Relaxed surfaces of HfSiO4 (I41/amd)

Miller indices refer to the conventional cell with roughly a = 6.6 Å, c = 6.0 Å. A slab's termination, or an adsorbate's site, needn't be the most stable one. Unless it was free, the lattice is the bulk crystal's, which may come from another functional.

A (100) slab (8 Hf, 32 O and 8 Si atoms), relaxed in r2SCAN:
48
Lattice="5.962 0 0 0 6.5771 0 0 0 27.2932" pbc="T T F"
O 0.503 1.644 7.543
O 5.459 4.933 7.543
O 4.103 0.461 8.592
Si 5.252 1.644 8.596
O 4.103 2.828 8.592
O 1.859 3.749 8.592
Si 0.71 4.933 8.596
O 1.859 6.116 8.592
Hf 2.173 1.644 8.768
Hf 3.789 4.933 8.768
O 0.272 1.644 9.942
O 5.69 4.933 9.942
O 2.624 1.644 10.794
O 3.338 4.933 10.794
O 4.792 0.427 12.003
Hf 0.725 1.644 12
Si 3.72 1.644 12.003
O 4.792 2.861 12.003
O 1.17 3.716 12.003
Si 2.242 4.933 12.003
Hf 5.237 4.933 12
O 1.17 6.15 12.003
O 2.65 1.644 13.218
O 3.312 4.933 13.218
O 0.331 1.644 14.075
O 5.631 4.933 14.075
O 4.151 0.427 15.291
Hf 2.256 1.644 15.293
Si 5.223 1.644 15.29
O 4.151 2.861 15.291
O 1.811 3.716 15.291
Si 0.739 4.933 15.29
Hf 3.706 4.933 15.293
O 1.811 6.15 15.291
O 0.357 1.644 16.499
O 5.605 4.933 16.499
O 2.709 1.644 17.351
O 3.253 4.933 17.351
Hf 0.808 1.644 18.525
Hf 5.154 4.933 18.525
O 4.84 0.461 18.702
Si 3.691 1.644 18.697
O 4.84 2.828 18.702
O 1.122 3.749 18.702
Si 2.271 4.933 18.697
O 1.122 6.116 18.702
O 2.478 1.644 19.75
O 3.484 4.933 19.75

A (310) slab (10 Hf, 40 O and 10 Si atoms), relaxed in r2SCAN:
60
Lattice="5.962 0 0 -2.981 10.3993 0 0 0 26.6623" pbc="T T F"
O 2.384 9.728 7.534
O 2.031 0.393 8.052
Si -2.262 9.909 8.498
O 3.421 6.308 8.571
Hf 0.71 9.786 8.736
O -1.261 8.635 8.946
O 1.074 7.798 9.153
Si 2.226 6.677 9.57
O 2.451 3.233 9.662
Hf -0.879 6.74 9.733
O 2.726 10.334 9.801
O 1.076 5.573 9.955
O -1.147 4.694 10.249
O 3.309 0.105 10.625
Si 3.669 3.587 10.647
Hf 0.786 3.66 10.815
O 3.2 7.108 10.847
O 4.813 2.45 10.994
O 1.15 1.67 11.462
O -0.385 7.4 11.643
Si 2.232 0.509 11.787
Hf 5.234 0.521 11.754
O 2.713 4.049 11.918
O -1.822 9.747 12.164
O 1.783 8.938 12.392
O 0.358 4.311 12.721
Si 0.717 7.782 12.784
Hf 3.667 7.793 12.793
O 3.326 0.907 12.913
O 1.791 6.633 13.185
O 4.171 5.847 13.478
O 5.617 1.173 13.749
Si -0.717 4.697 13.879
Hf 2.295 4.687 13.869
O -0.358 8.168 13.942
O 4.179 3.541 14.27
O 1.822 2.732 14.498
O 3.249 8.43 14.745
Si 0.749 1.571 14.875
Hf 3.709 1.559 14.908
O 0.385 5.079 15.019
O 1.831 0.41 15.2
O 1.149 10.029 15.668
O 2.762 5.371 15.815
Hf -0.786 8.82 15.847
O -0.328 1.975 16.037
Si 2.293 8.892 16.016
O 1.147 7.785 16.414
O -1.076 6.906 16.707
O 3.236 2.145 16.862
Hf 0.879 5.739 16.929
O -2.451 9.247 17
Si 3.736 5.803 17.092
O -1.074 4.681 17.509
O 1.261 3.845 17.717
Hf -0.71 2.693 17.926
O 2.541 6.171 18.091
Si 2.262 2.571 18.164
O 0.95 1.687 18.61
O 3.578 2.751 19.128

A (110) slab (6 Hf, 24 O and 6 Si atoms), relaxed in r2SCAN:
36
Lattice="5.5241 0 0 -2.3068 5.0194 0 0 0 28.3433" pbc="T T F"
O 0.768 0.177 7.425
O 3.603 2.333 7.425
Si -1.73 3.765 8.206
Hf 2.185 1.255 8.461
O 2.448 3.453 9.16
O -0.384 4.076 9.16
O 3.625 0.822 9.853
O 0.745 1.688 9.853
Si -0.577 1.255 10.702
Hf 1.032 3.765 10.672
O -0.717 2.62 11.552
O 2.781 4.909 11.552
O 2.05 2.622 12.142
O 0.014 4.907 12.142
Si 2.185 1.255 13.006
Hf -1.73 3.765 13.01
O 0.883 0.813 13.868
O 3.487 1.696 13.868
O -0.27 3.323 14.476
O 2.334 4.206 14.476
Hf -0.577 1.255 15.333
Si 1.032 3.765 15.338
O 3.203 0.112 16.202
O 1.167 2.397 16.202
O 0.436 0.111 16.791
O 3.935 2.399 16.791
Si -1.73 3.765 17.641
Hf 2.185 1.255 17.671
O 2.472 3.332 18.49
O -0.408 4.197 18.49
O 3.601 0.943 19.183
O 0.769 1.567 19.183
Hf 1.032 3.765 19.883
Si -0.577 1.255 20.137
O -0.386 2.686 20.918
O 2.45 4.843 20.918
